Relaxed structures from a DFT study of one Pd atom on free-standing monolayer 1H-WSe2 with O in place of one Se of the upper face

They can include metastable forms and reference structures, such as a clean host or a free molecule. Learned potentials proposed many of the starting structures, and made any amorphous part.

A slab (OPdSe53W27), relaxed in r2SCAN+rVV10:
82
Lattice="14.8463 8.5715 0 -14.8463 8.5715 0 0 0 17" pbc="T T F"
Se -0.004 0.015 6.049
Se -1.661 2.867 6.245
Se 1.659 2.869 6.24
Se -11.552 8.604 6.248
Se -4.955 2.886 6.275
Se 4.956 2.882 6.281
Se -9.898 5.737 6.275
Se -6.599 5.743 6.292
Se -3.298 5.736 6.295
Se -0.004 5.743 6.277
Se 3.301 5.731 6.289
Se 6.604 5.739 6.303
Se 9.903 5.73 6.304
Se -8.248 8.601 6.295
Se -4.943 8.6 6.319
Se -1.653 8.597 6.322
Se 1.645 8.596 6.31
Se 4.945 8.593 6.304
Se 8.249 8.589 6.292
Se 11.549 8.603 6.256
Se 6.596 11.448 6.291
Se -6.589 11.453 6.314
Se 3.289 11.452 6.301
Se -1.636 14.275 6.338
Se 1.633 14.298 6.267
Se -3.264 11.47 6.393
Se -0.031 11.46 6.379
W 1.549 0.923 7.846
W -1.551 0.923 7.853
W -3.293 3.81 7.939
W 0 3.808 7.909
W 3.289 3.808 7.938
W -11.564 6.701 7.921
W 11.553 6.723 7.949
W -9.922 9.55 7.942
W 9.911 9.56 7.939
W 0.017 15.393 7.874
W -6.598 3.833 7.951
W 6.59 3.83 7.965
W -8.259 6.691 7.953
W -4.95 6.679 7.967
W -1.647 6.674 7.968
W 1.65 6.671 7.957
W 4.945 6.682 7.964
W 8.258 6.693 7.969
W -6.608 9.545 7.978
W -3.3 9.525 8.004
W 0.004 9.519 7.996
W 3.3 9.548 7.973
W 6.604 9.546 7.961
W -4.963 12.418 7.996
W 1.662 12.424 7.975
W 4.948 12.41 7.953
W -1.633 12.433 8.077
O 0.007 0.046 8.892
Se -1.608 2.797 9.568
Se 1.608 2.793 9.566
Se -4.939 2.878 9.612
Se 4.925 2.869 9.617
Se -6.611 5.731 9.623
Se -3.293 5.702 9.623
Se 0.004 5.688 9.609
Se 3.291 5.703 9.618
Se 6.599 5.738 9.63
Se -9.924 5.755 9.607
Se 9.921 5.767 9.64
Se -11.645 8.608 9.569
Se -8.285 8.593 9.622
Se -4.969 8.568 9.648
Se 1.667 8.56 9.641
Se 4.955 8.59 9.63
Se 8.271 8.606 9.622
Se 11.622 8.642 9.578
Se -6.626 11.452 9.646
Se 3.317 11.467 9.634
Se 6.6 11.457 9.62
Se 1.61 14.392 9.591
Se -1.646 8.565 9.658
Se -3.399 11.404 9.71
Se 0.123 11.397 9.699
Se -1.583 14.562 9.658
Pd -1.63 12.519 10.951

A slab (OPdSe53W27), relaxed in r2SCAN+rVV10:
82
Lattice="14.8463 8.5715 0 -14.8463 8.5715 0 0 0 17" pbc="T T F"
Se -0.014 0.008 6.161
Se 1.672 2.837 6.321
Se -9.875 5.701 6.332
Se 0.015 5.707 6.344
Se -11.532 8.575 6.301
Se -8.234 8.564 6.348
Se -9.879 11.424 6.345
Se 0.013 11.414 6.345
Se 3.313 11.42 6.348
Se -4.935 14.276 6.344
Se -1.621 14.275 6.321
Se 1.654 14.27 6.301
Se -4.935 2.849 6.369
Se -1.645 2.809 6.394
Se -6.579 5.702 6.363
Se -3.283 5.691 6.369
Se 3.317 5.697 6.354
Se 6.617 5.709 6.361
Se -4.931 8.561 6.362
Se -1.636 8.557 6.361
Se 1.667 8.562 6.354
Se 4.967 8.561 6.362
Se 8.276 8.568 6.369
Se 11.591 8.591 6.394
Se -6.582 11.417 6.354
Se -3.276 11.421 6.354
Se 6.618 11.417 6.363
W -13.253 9.453 7.919
W 0.033 15.322 7.919
W -1.522 0.878 8.025
W -6.583 3.8 8.035
W -3.294 3.791 8.042
W 0.031 3.797 8
W 3.308 3.779 8.01
W -1.628 6.65 8.026
W -11.547 6.666 7.969
W -8.242 6.66 8.014
W -4.932 6.658 8.03
W 1.666 6.652 8.016
W 4.961 6.652 8.025
W 8.273 6.656 8.026
W -9.902 9.515 8.001
W -6.589 9.514 8.021
W -3.281 9.52 8.025
W 0.017 9.516 8.019
W 3.313 9.52 8.021
W 6.614 9.513 8.03
W 9.916 9.528 8.042
W -8.233 12.369 8.019
W -4.928 12.373 8.016
W -1.619 12.388 8.01
W 1.655 12.388 8.001
W 4.957 12.379 8.014
W -3.273 15.217 8
O -14.753 8.517 8.977
Se 1.633 2.753 9.644
Se -11.608 8.561 9.635
Se 1.628 14.343 9.635
Se -1.568 14.352 9.644
Se -4.934 2.848 9.713
Se -1.584 2.908 9.723
Se -9.913 5.723 9.664
Se -6.595 5.714 9.69
Se -3.281 5.706 9.699
Se 0.03 5.695 9.681
Se 3.306 5.682 9.682
Se 6.616 5.701 9.688
Se 11.535 8.489 9.723
Se -8.258 8.565 9.677
Se -4.936 8.568 9.69
Se -1.63 8.563 9.688
Se 1.666 8.561 9.684
Se 4.957 8.561 9.69
Se 8.263 8.559 9.699
Se -9.893 11.407 9.677
Se -6.581 11.419 9.684
Se -3.268 11.438 9.682
Se 0.021 11.435 9.677
Se 3.299 11.44 9.677
Se 6.6 11.425 9.69
Se -4.917 14.269 9.682
Pd -1.378 0.795 10.839

A slab (OPdSe53W27), relaxed in r2SCAN+rVV10:
82
Lattice="14.8463 8.5715 0 -14.8463 8.5715 0 0 0 17" pbc="T T F"
Se -0.001 17.124 6.047
Se -11.56 8.57 6.245
Se 11.557 8.569 6.245
Se -1.637 14.258 6.225
Se 1.635 14.258 6.225
Se -1.629 2.839 6.331
Se 1.626 2.839 6.331
Se -6.594 5.695 6.287
Se -3.296 5.683 6.303
Se 3.294 5.683 6.303
Se 6.592 5.695 6.287
Se -4.951 8.543 6.291
Se -1.653 8.543 6.292
Se 1.65 8.542 6.292
Se 4.948 8.543 6.291
Se -8.257 8.554 6.279
Se 8.254 8.554 6.279
Se -9.901 11.411 6.282
Se -6.601 11.403 6.278
Se -3.297 11.406 6.269
Se -0.001 11.395 6.264
Se 3.295 11.406 6.269
Se 6.599 11.403 6.278
Se 9.899 11.411 6.282
Se -4.956 14.262 6.252
Se 4.954 14.262 6.252
Se -0.001 5.665 6.355
W -0.001 15.317 7.834
W -8.261 6.645 7.938
W 8.259 6.645 7.938
W -13.298 9.412 7.87
W 13.296 9.412 7.87
W -9.918 9.503 7.938
W -6.606 9.501 7.948
W -3.302 9.513 7.949
W 3.299 9.513 7.949
W 6.603 9.501 7.948
W 9.916 9.503 7.938
W -8.245 12.356 7.948
W -4.943 12.366 7.932
W -1.638 12.375 7.921
W 1.635 12.375 7.921
W 4.941 12.366 7.932
W 8.243 12.356 7.948
W -3.285 15.218 7.894
W 3.282 15.218 7.894
W -3.316 3.771 7.965
W -0.001 3.771 8.036
W 3.313 3.771 7.965
W -4.949 6.64 7.963
W 4.946 6.64 7.963
W -1.666 6.655 7.975
W 1.664 6.655 7.975
W -0.001 9.508 7.952
O -0.001 17.085 8.894
Se -1.723 2.675 9.634
Se 1.721 2.675 9.634
Se -6.615 5.693 9.613
Se -3.303 5.674 9.636
Se 3.301 5.674 9.636
Se 6.613 5.693 9.613
Se -11.625 8.526 9.568
Se -8.271 8.547 9.607
Se 8.269 8.547 9.607
Se 11.622 8.526 9.568
Se -4.954 8.556 9.617
Se -1.661 8.577 9.624
Se 1.658 8.577 9.624
Se 4.951 8.556 9.617
Se -9.883 11.392 9.62
Se -6.587 11.412 9.607
Se -3.286 11.436 9.599
Se -0.001 11.433 9.598
Se 3.284 11.436 9.599
Se 6.585 11.412 9.607
Se 9.881 11.392 9.62
Se -4.919 14.276 9.588
Se -1.598 14.333 9.55
Se 1.596 14.333 9.55
Se 4.917 14.276 9.588
Se -0.001 5.814 9.683
Pd -0.001 3.765 10.953

A slab (OPdSe53W27), relaxed in r2SCAN+rVV10:
82
Lattice="14.8463 8.5715 0 -14.8463 8.5715 0 0 0 17" pbc="T T F"
Pd 0.015 0.086 5.586
Se -0.002 0 7.857
Se -1.662 2.839 8.034
Se 1.659 2.839 8.035
Se -11.558 8.588 8.035
Se 11.554 8.588 8.035
Se -1.632 14.283 8.034
Se 1.629 14.283 8.034
Se 4.952 2.859 8.073
Se -6.601 5.715 8.083
Se -3.302 5.707 8.078
Se -0.002 5.712 8.063
Se 3.299 5.707 8.078
Se 6.598 5.715 8.083
Se 9.897 5.714 8.063
Se -8.254 8.574 8.079
Se -4.95 8.57 8.089
Se -1.653 8.568 8.083
Se 1.649 8.568 8.083
Se 4.947 8.57 8.089
Se 8.25 8.574 8.078
Se -6.598 11.427 8.083
Se -3.296 11.429 8.078
Se -0.002 11.422 8.072
Se 3.293 11.429 8.078
Se 6.594 11.427 8.083
Se 9.891 11.43 8.072
Se 4.946 14.285 8.063
W 1.561 0.901 9.649
W 13.282 9.473 9.648
W -0.002 15.337 9.646
W -3.291 3.788 9.73
W -0.002 3.78 9.701
W 3.288 3.788 9.73
W 6.597 3.808 9.746
W -8.261 6.669 9.741
W -1.648 6.654 9.741
W 1.645 6.654 9.741
W 8.258 6.669 9.741
W 11.57 6.679 9.701
W -9.922 9.524 9.731
W -3.297 9.527 9.75
W -0.002 9.523 9.746
W 3.294 9.527 9.75
W 9.918 9.524 9.731
W -4.942 12.388 9.741
W -1.638 12.399 9.73
W 1.635 12.398 9.73
W 4.939 12.388 9.741
W 8.246 12.38 9.746
W 3.274 15.251 9.701
W -4.948 6.66 9.75
W 4.945 6.66 9.75
W -6.606 9.523 9.75
W 6.602 9.523 9.75
O 14.844 8.57 10.654
Se -1.613 2.775 11.363
Se 1.609 2.775 11.363
Se 4.933 2.848 11.403
Se -6.608 5.715 11.411
Se -3.291 5.689 11.406
Se -0.002 5.673 11.391
Se 3.287 5.689 11.406
Se 6.605 5.715 11.411
Se 9.93 5.733 11.392
Se -11.638 8.577 11.364
Se -8.276 8.574 11.406
Se -4.95 8.57 11.414
Se -1.648 8.562 11.41
Se 1.645 8.562 11.41
Se 4.947 8.57 11.414
Se 8.272 8.574 11.406
Se 11.635 8.577 11.364
Se -6.594 11.434 11.411
Se -3.284 11.449 11.406
Se -0.002 11.444 11.402
Se 3.281 11.449 11.406
Se 6.591 11.434 11.41
Se 9.91 11.419 11.402
Se 4.913 14.304 11.392
Se -1.6 14.359 11.363
Se 1.597 14.359 11.362

A slab (OPdSe53W27), relaxed in r2SCAN+rVV10:
82
Lattice="14.8463 8.5715 0 -14.8463 8.5715 0 0 0 17" pbc="T T F"
Pd 13.153 9.546 6.077
Se 0.148 17.055 7.221
Se -1.651 2.978 7.45
Se 1.685 2.846 7.501
Se 0.02 5.743 7.544
Se 11.438 8.508 7.45
Se -11.51 8.574 7.519
Se 9.886 11.433 7.544
Se 1.663 14.248 7.519
Se -4.966 14.25 7.544
Se -1.624 14.256 7.5
Se -6.593 5.715 7.585
Se -3.304 5.731 7.566
Se 3.313 5.709 7.576
Se 6.6 5.706 7.584
Se -8.236 8.566 7.583
Se -4.944 8.57 7.594
Se -1.643 8.57 7.584
Se 1.664 8.57 7.588
Se 4.951 8.564 7.594
Se 8.229 8.564 7.566
Se -9.874 11.424 7.567
Se -6.592 11.413 7.588
Se -3.29 11.416 7.576
Se 0.014 11.407 7.567
Se 3.308 11.417 7.583
Se 6.598 11.42 7.585
Se 4.968 14.272 7.561
W 13.307 9.457 8.992
W -13.275 9.46 9.094
W 0.014 15.334 9.093
W -3.299 3.795 9.198
W 0.028 3.797 9.16
W 3.302 3.78 9.216
W -8.251 6.662 9.246
W -1.637 6.651 9.232
W 1.657 6.654 9.24
W 8.265 6.66 9.233
W -9.905 9.521 9.229
W 0.009 9.518 9.249
W 9.908 9.527 9.198
W -8.24 12.372 9.249
W -4.936 12.377 9.24
W -1.624 12.389 9.216
W 1.647 12.385 9.229
W 4.949 12.382 9.246
W 8.257 12.374 9.239
W -3.277 15.216 9.16
W 3.292 15.24 9.189
W -4.94 6.66 9.253
W 4.953 6.655 9.254
W -6.596 9.516 9.259
W -3.288 9.522 9.254
W 3.305 9.522 9.259
W 6.606 9.516 9.253
O 14.832 8.577 10.069
Se -1.593 2.724 10.755
Se 1.609 2.755 10.825
Se -11.646 8.576 10.838
Se 11.688 8.585 10.755
Se -1.584 14.368 10.825
Se 1.594 14.365 10.838
Se -6.597 5.704 10.912
Se -3.277 5.673 10.895
Se 0.008 5.659 10.88
Se 3.294 5.674 10.903
Se 6.618 5.71 10.911
Se -8.27 8.567 10.913
Se -4.938 8.565 10.922
Se -1.638 8.552 10.911
Se 1.654 8.556 10.917
Se 4.958 8.562 10.923
Se 8.292 8.569 10.896
Se -9.91 11.414 10.902
Se -6.585 11.429 10.917
Se -3.269 11.449 10.903
Se 0.005 11.442 10.901
Se 3.29 11.446 10.913
Se 6.606 11.429 10.912
Se 9.929 11.408 10.884
Se -4.899 14.303 10.88
Se 4.919 14.301 10.895

A slab (OPdSe53W27), relaxed in r2SCAN+rVV10:
82
Lattice="14.8463 8.5715 0 -14.8463 8.5715 0 0 0 17" pbc="T T F"
Pd -0.003 1.999 5.943
Se -0.001 17.13 7.434
Se -1.668 2.85 7.652
Se 1.666 2.85 7.652
Se 4.959 2.862 7.711
Se -6.602 5.717 7.726
Se -3.307 5.712 7.72
Se -0.001 5.717 7.695
Se 3.305 5.712 7.72
Se 6.6 5.717 7.726
Se 9.896 5.712 7.701
Se -11.552 8.585 7.664
Se -8.253 8.575 7.719
Se -4.952 8.572 7.731
Se -1.653 8.567 7.725
Se 1.651 8.567 7.726
Se 4.949 8.572 7.731
Se 8.251 8.575 7.719
Se 11.549 8.585 7.664
Se -6.595 11.428 7.725
Se -3.295 11.426 7.72
Se -0.001 11.417 7.712
Se 3.293 11.426 7.719
Se 6.593 11.428 7.725
Se 9.885 11.434 7.711
Se -1.635 14.273 7.672
Se 1.633 14.273 7.672
Se 4.948 14.283 7.701
W -0.001 3.789 9.33
W -13.299 9.46 9.259
W 13.297 9.46 9.259
W -3.276 15.25 9.335
W 3.274 15.25 9.335
W -0.001 15.335 9.278
W -3.307 3.794 9.374
W 3.305 3.795 9.374
W -8.263 6.67 9.381
W -4.95 6.663 9.393
W -1.647 6.651 9.381
W 1.645 6.651 9.381
W 4.947 6.663 9.393
W 8.261 6.67 9.381
W -9.924 9.528 9.366
W -6.606 9.525 9.392
W -3.298 9.526 9.392
W -0.001 9.521 9.388
W 3.296 9.527 9.393
W 6.604 9.524 9.392
W 9.922 9.528 9.367
W -8.246 12.38 9.388
W -4.94 12.388 9.382
W -1.637 12.394 9.37
W 1.635 12.393 9.37
W 4.937 12.388 9.382
W 8.244 12.38 9.388
O -0.001 17.134 10.281
Se -1.612 2.766 10.978
Se 1.61 2.766 10.978
Se -3.292 5.691 11.05
Se -0.001 5.669 11.03
Se 3.29 5.691 11.05
Se 9.935 5.735 11.031
Se -11.651 8.581 10.987
Se -8.281 8.576 11.045
Se 8.279 8.576 11.045
Se 11.649 8.581 10.987
Se -9.908 11.418 11.046
Se -3.283 11.448 11.048
Se -0.001 11.442 11.044
Se 3.281 11.448 11.048
Se 9.906 11.418 11.046
Se 4.909 14.307 11.031
Se -1.597 14.36 10.996
Se 1.594 14.36 10.996
Se -6.611 5.716 11.052
Se 6.609 5.716 11.052
Se -4.952 8.572 11.057
Se -1.648 8.559 11.051
Se 1.646 8.559 11.051
Se 4.95 8.572 11.057
Se -6.591 11.435 11.053
Se 6.589 11.435 11.053

A slab (OPdSe53W27), relaxed in r2SCAN+rVV10:
82
Lattice="14.8463 8.5715 0 -14.8463 8.5715 0 0 0 17" pbc="T T F"
Se 0.008 0.063 6.476
Se 1.664 2.89 6.629
Se -1.666 2.852 6.662
Se 4.946 2.872 6.658
Se -6.579 5.702 6.676
Se -3.284 5.717 6.691
Se 3.283 5.744 6.681
Se 6.582 5.725 6.677
Se -0.004 5.751 6.689
Se 11.567 8.524 6.75
Se -11.542 8.563 6.68
Se -8.247 8.575 6.675
Se -4.937 8.575 6.722
Se 4.932 8.597 6.732
Se 8.261 8.58 6.707
Se -6.596 11.429 6.712
Se 6.592 11.426 6.72
Se 9.907 11.416 6.689
Se 4.952 14.269 6.737
Se -1.639 8.614 6.78
Se 1.63 8.627 6.78
Se -3.302 11.434 6.803
Se 3.277 11.447 6.802
Se -4.94 14.27 6.777
Se 1.639 14.278 6.946
Se -0.022 11.514 7.039
Se -1.617 14.281 7.042
W -1.545 0.948 8.308
W 1.59 0.983 8.267
W 0.003 3.811 8.314
W 3.292 3.817 8.326
W 6.571 3.816 8.345
W -8.207 6.669 8.346
W -9.908 9.551 8.333
W -6.577 3.806 8.358
W -3.291 3.8 8.35
W -4.942 6.643 8.358
W -11.464 6.72 8.431
W -1.657 6.657 8.383
W 1.65 6.666 8.378
W 4.936 6.661 8.358
W 8.199 6.669 8.367
W -6.623 9.514 8.365
W -3.336 9.509 8.443
W 3.319 9.529 8.448
W 6.617 9.522 8.382
W 9.924 9.537 8.377
W -4.998 12.34 8.443
W 4.978 12.359 8.43
W 0.078 15.622 8.43
W 11.454 6.684 8.515
W -0.008 9.484 8.502
W -1.865 12.286 8.679
W 1.815 12.33 8.651
O 0.05 0.203 9.39
Pd -0.069 13.762 9.854
Se -1.604 2.827 9.995
Se 1.626 2.839 9.979
Se -4.927 2.866 10.031
Se 4.923 2.869 10.003
Se -6.578 5.704 10.024
Se -3.299 5.684 10.032
Se 0.001 5.679 10.021
Se 3.294 5.69 10.022
Se 6.556 5.704 10.027
Se -5.008 8.516 10.048
Se -8.278 8.576 10.013
Se 8.268 8.576 10.039
Se -11.591 8.673 10.004
Se -6.691 11.4 10.05
Se -9.775 5.735 10.051
Se 9.725 5.703 10.086
Se -1.69 8.504 10.108
Se 1.679 8.511 10.107
Se 4.989 8.534 10.055
Se 11.619 8.651 10.055
Se 6.661 11.417 10.055
Se -3.505 11.296 10.229
Se 3.46 11.348 10.213
Se -0.003 11.263 10.292
Se 2.13 14.345 10.396
Se -2.251 14.205 10.524

A slab (OPdSe53W27), relaxed in r2SCAN+rVV10:
82
Lattice="14.8463 8.5715 0 -14.8463 8.5715 0 0 0 17" pbc="T T F"
Se 0.026 0.246 6.408
Se 1.664 3.195 6.503
Se -1.69 2.914 6.721
Se 4.932 2.875 6.718
Se 3.313 5.837 6.748
Se -0.045 5.851 6.735
Se -8.275 8.53 6.75
Se -11.613 8.552 6.674
Se 1.842 14.178 6.655
Se 5.129 14.159 6.664
Se -6.558 5.643 6.789
Se -3.316 5.707 6.784
Se 6.589 5.716 6.793
Se -5.007 8.518 6.803
Se 8.301 8.531 6.842
Se -1.7 8.603 6.821
Se 1.62 8.639 6.808
Se 4.97 8.597 6.814
Se 9.915 11.348 6.823
Se -6.648 11.395 6.81
Se 3.292 11.405 6.815
Se 6.64 11.355 6.813
Se 11.627 8.472 6.888
Se -3.416 11.347 6.851
Se -0.107 11.447 6.923
Se -4.964 14.238 6.909
Se -1.723 14.165 7.017
W 1.571 1.427 8.178
W 1.231 16.088 8.164
W -1.502 1.013 8.349
W 0.008 3.917 8.341
W 3.56 15.034 8.341
W -3.292 3.8 8.448
W 6.531 3.794 8.442
W 3.268 3.889 8.357
W -8.228 6.611 8.431
W 1.632 6.717 8.432
W -9.961 9.52 8.354
W -4.962 6.615 8.467
W 8.195 6.635 8.506
W -1.689 6.688 8.455
W 4.947 6.689 8.458
W -6.677 9.469 8.456
W -3.399 9.451 8.502
W -0.042 9.511 8.514
W 3.302 9.526 8.485
W 6.639 9.486 8.496
W 9.964 9.465 8.516
W -5.046 12.29 8.537
W 4.989 12.344 8.459
W 8.273 12.327 8.477
W 1.659 12.357 8.496
W -1.887 12.224 8.634
W -3.333 15.122 8.651
Pd -0.441 14.503 8.987
O 0.155 0.369 9.272
Se -11.786 8.563 9.849
Se 4.845 2.823 10.045
Se -1.567 2.861 10.051
Se 1.616 2.995 10.071
Se -6.595 5.668 10.129
Se -3.299 5.683 10.132
Se -0.018 5.747 10.083
Se 3.278 5.739 10.086
Se 6.528 5.675 10.143
Se -8.373 8.541 10.076
Se -5.055 8.49 10.147
Se 1.642 8.568 10.146
Se 4.956 8.566 10.149
Se 11.761 8.589 10.133
Se -6.738 11.357 10.147
Se 3.314 11.422 10.149
Se 6.625 11.387 10.148
Se 9.943 11.393 10.144
Se 1.736 14.328 10.12
Se 9.738 5.639 10.208
Se -1.702 8.541 10.163
Se 8.287 8.538 10.177
Se -0.029 11.39 10.19
Se 5.037 14.225 10.162
Se -3.508 11.24 10.255
Se -2.12 13.972 10.592

A slab (OPdSe53W27), relaxed in r2SCAN+rVV10:
82
Lattice="14.8463 8.5715 0 -14.8463 8.5715 0 0 0 17" pbc="T T F"
Se 0.374 16.734 6.526
Se -1.791 3.41 6.748
Se 1.693 2.81 6.898
Se 11.359 8.421 6.906
Se -11.335 8.464 6.889
Se 3.28 5.699 7.035
Se 0.017 5.945 6.952
Se -3.346 6.016 6.968
Se 8.058 8.443 6.952
Se -9.89 11.386 7.022
Se 1.8 14.115 6.961
Se -5.038 14.212 7.027
Se 5.064 14.205 7.031
Se -1.612 14.283 7.025
Se 6.532 5.644 7.063
Se -6.541 5.698 7.072
Se -8.179 8.542 7.059
Se 4.909 8.531 7.076
Se 1.667 8.627 7.065
Se -4.954 8.664 7.091
Se -1.641 8.7 7.075
Se 9.983 11.34 7.086
Se -6.614 11.416 7.077
Se 0.025 11.443 7.058
Se 3.367 11.378 7.059
Se 6.653 11.377 7.068
Se -3.295 11.468 7.08
Pd -0.536 1.569 7.524
W -2.866 1.69 8.501
W 0.003 4.031 8.536
W -13.08 9.243 8.455
W 0.207 15.211 8.556
W 3.39 15.182 8.635
W 3.273 3.745 8.652
W -3.279 4.218 8.665
W -8.193 6.636 8.725
W 4.905 6.617 8.731
W 8.169 6.614 8.721
W 1.646 6.705 8.703
W -1.647 6.785 8.707
W 9.625 9.24 8.668
W -9.874 9.472 8.683
W 6.574 9.459 8.737
W 0.029 9.579 8.745
W -8.288 12.328 8.731
W 1.716 12.33 8.718
W 5.008 12.329 8.729
W 8.301 12.347 8.722
W -4.973 12.378 8.745
W -1.613 12.412 8.722
W -3.373 15.154 8.653
W -4.948 6.761 8.752
W -6.604 9.544 8.759
W 3.311 9.515 8.751
W -3.295 9.595 8.762
O 0.31 16.887 9.467
Se 1.514 2.667 10.127
Se -1.615 3.025 10.215
Se -11.557 8.504 10.313
Se 11.553 8.529 10.255
Se 10.036 11.328 10.25
Se 1.725 14.282 10.327
Se -1.541 14.426 10.274
Se 3.242 5.625 10.359
Se 6.536 5.647 10.4
Se -6.559 5.681 10.4
Se 9.869 5.707 10.392
Se 0.006 5.764 10.354
Se -8.257 8.545 10.395
Se 4.92 8.517 10.412
Se -4.954 8.646 10.436
Se 1.657 8.577 10.409
Se -1.624 8.651 10.411
Se -9.974 11.369 10.359
Se -6.629 11.436 10.423
Se 3.35 11.416 10.415
Se 6.662 11.39 10.395
Se -3.272 11.504 10.416
Se 0.03 11.479 10.406
Se 4.989 14.255 10.366
Se -3.288 5.905 10.466
Se 8.13 8.461 10.474

A slab (OPdSe53W27), relaxed in r2SCAN+rVV10:
82
Lattice="14.8463 8.5715 0 -14.8463 8.5715 0 0 0 17" pbc="T T F"
Se 14.822 8.583 6.047
Se 1.634 2.85 6.244
Se -1.689 2.861 6.224
Se 11.522 8.599 6.224
Se -1.653 14.299 6.244
Se 4.925 2.865 6.281
Se -6.631 5.732 6.291
Se -3.329 5.725 6.268
Se -0.026 5.733 6.251
Se 3.272 5.718 6.278
Se 6.567 5.728 6.277
Se 9.866 5.723 6.251
Se -11.582 8.563 6.331
Se -8.286 8.585 6.302
Se -4.981 8.588 6.29
Se -1.679 8.587 6.277
Se 1.627 8.588 6.286
Se 4.916 8.587 6.29
Se 8.222 8.588 6.268
Se -6.626 11.436 6.285
Se -3.319 11.446 6.278
Se -0.022 11.441 6.281
Se 6.564 11.444 6.292
Se 9.86 11.448 6.263
Se 3.266 11.45 6.302
Se 1.637 14.316 6.331
Se 4.897 14.313 6.355
W 13.257 9.486 7.833
W 1.494 0.923 7.869
W -3.319 3.803 7.92
W -0.033 3.808 7.893
W 3.263 3.804 7.937
W 6.571 3.828 7.946
W -4.965 6.675 7.948
W -1.674 6.67 7.93
W 1.617 6.669 7.937
W 4.918 6.674 7.947
W 8.231 6.682 7.93
W 11.53 6.692 7.893
W -3.324 9.543 7.947
W -0.032 9.534 7.947
W 6.58 9.53 7.948
W 9.891 9.54 7.92
W -4.969 12.404 7.937
W -1.666 12.41 7.937
W -0.055 15.383 7.869
W -8.259 6.688 7.974
W -6.63 9.538 7.962
W 3.268 9.54 7.962
W -9.931 9.558 7.964
W 1.601 12.389 7.964
W 4.922 12.376 7.974
W 8.226 12.391 7.951
W 3.257 15.259 8.037
O 14.788 8.602 8.894
Se -1.643 2.79 9.55
Se 11.606 8.596 9.549
Se 1.564 2.816 9.568
Se 4.917 2.891 9.619
Se -6.597 5.722 9.624
Se -3.308 5.701 9.598
Se -0.033 5.694 9.586
Se 3.259 5.709 9.606
Se 6.582 5.736 9.606
Se 9.896 5.748 9.586
Se -8.289 8.596 9.636
Se -4.968 8.584 9.616
Se -1.679 8.571 9.606
Se 1.615 8.57 9.612
Se 4.926 8.578 9.616
Se 8.253 8.582 9.598
Se -11.677 8.727 9.634
Se -0.048 11.435 9.619
Se 3.255 11.448 9.636
Se 6.59 11.419 9.624
Se 9.893 11.429 9.597
Se -6.617 11.455 9.612
Se -3.317 11.462 9.605
Se 1.447 14.316 9.634
Se -1.659 14.376 9.567
Se 5.027 14.238 9.682
Pd 3.252 15.262 10.953

A slab (OPdSe53W27), relaxed in r2SCAN+rVV10:
82
Lattice="14.8463 8.5715 0 -14.8463 8.5715 0 0 0 17" pbc="T T F"
Se -0.002 0.021 5.875
Se -4.958 2.879 6.121
Se -1.662 2.864 6.082
Se 1.659 2.864 6.082
Se 4.955 2.879 6.12
Se -9.89 5.729 6.109
Se -6.598 5.734 6.135
Se -3.303 5.726 6.129
Se -0.001 5.735 6.11
Se 3.3 5.725 6.129
Se 6.594 5.734 6.136
Se 9.887 5.729 6.109
Se -11.55 8.606 6.08
Se -8.251 8.593 6.129
Se -4.949 8.59 6.142
Se -1.657 8.584 6.131
Se 1.654 8.583 6.132
Se 4.946 8.59 6.143
Se 8.248 8.592 6.13
Se 11.546 8.606 6.08
Se -6.597 11.446 6.136
Se -3.294 11.449 6.133
Se -0.001 11.435 6.131
Se 3.293 11.448 6.133
Se 6.595 11.445 6.137
Se -1.639 14.301 6.091
Se 1.637 14.301 6.091
W -1.551 0.912 7.681
W 1.547 0.912 7.682
W -0.002 3.803 7.748
W -11.556 6.702 7.744
W 11.553 6.701 7.743
W -0.002 15.379 7.685
W -6.598 3.828 7.798
W -3.292 3.804 7.779
W 3.291 3.804 7.78
W 6.596 3.826 7.798
W -8.257 6.687 7.792
W -4.946 6.679 7.802
W -1.649 6.671 7.791
W 1.647 6.67 7.791
W 4.942 6.679 7.803
W 8.254 6.686 7.792
W -9.92 9.547 7.778
W -6.604 9.542 7.802
W -3.296 9.548 7.804
W -0.002 9.525 7.79
W 3.294 9.548 7.804
W 6.602 9.541 7.804
W 9.917 9.547 7.779
W -4.941 12.407 7.793
W -1.638 12.416 7.784
W 1.636 12.415 7.785
W 4.939 12.408 7.794
O -0.003 0.022 8.718
Se -1.609 2.784 9.403
Se 1.605 2.784 9.403
Se -0.001 5.691 9.442
Se -9.93 5.754 9.443
Se 9.927 5.753 9.443
Se -11.644 8.6 9.402
Se 11.641 8.6 9.401
Se -1.589 14.39 9.419
Se 1.586 14.39 9.418
Se -4.935 2.865 9.454
Se 4.932 2.865 9.454
Se -6.606 5.734 9.463
Se -3.289 5.704 9.456
Se 3.286 5.703 9.457
Se 6.602 5.733 9.463
Se -8.277 8.593 9.456
Se -4.949 8.59 9.467
Se -1.648 8.578 9.461
Se 1.645 8.577 9.461
Se 4.946 8.589 9.468
Se 8.274 8.592 9.457
Se -6.594 11.453 9.463
Se -3.282 11.472 9.462
Se -0.001 11.458 9.471
Se 3.28 11.471 9.463
Se 6.592 11.453 9.463
Pd -0.007 13.348 11.125
